Relaxed crystal structures

ZnCr2O4 (Fd-3m), relaxed in PBE:
{"group": "Fd-3m", "origin": 2, "cell": {"a": 8.381}, "sites": [["Zn", "8a", 0.125, 0.125, 0.125], ["Cr", "16d", 0.5, 0.5, 0.5], ["O", "32e", 0.2615, 0.2615, 0.2615]]}

MnCr2O4 (Fd-3m), relaxed in PBE:
{"group": "Fd-3m", "origin": 2, "cell": {"a": 8.444}, "sites": [["Mn", "8a", 0.125, 0.125, 0.125], ["Cr", "16d", 0.5, 0.5, 0.5], ["O", "32e", 0.2628, 0.2628, 0.2628]]}

AlCr3O6 (R3), relaxed in PBE:
{"group": "R3", "cell": {"a": 4.934, "c": 13.564}, "sites": [["Cr", "3a", 0, 0, 0.349], ["Cr", "3a", 0, 0, 0.6559], ["Cr", "3a", 0, 0, 0.1558], ["Al", "3a", 0, 0, 0.8533], ["O", "9b", 0.3201, 0.014, 0.252], ["O", "9b", 0.701, 0.0054, 0.7559]]}

GaCr3O6 (R3), relaxed in PBE:
{"group": "R3", "cell": {"a": 5.003, "c": 13.677}, "sites": [["Cr", "3a", 0, 0, 0.348], ["Cr", "3a", 0, 0, 0.6559], ["Cr", "3a", 0, 0, 0.1524], ["Ga", "3a", 0, 0, 0.8569], ["O", "9b", 0.3046, -0.0018, 0.251], ["O", "9b", 0.6926, -0.0004, 0.7513]]}

CrOF (Pmn21), relaxed in PBE:
{"group": "Pmn2_1", "cell": {"a": 2.995, "b": 4.661, "c": 4.62}, "sites": [["Cr", "2a", 0, 0.2849, 0], ["O", "2a", 0, 0.554, 0.3065], ["F", "2a", 0, 0.9439, 0.7022]]}
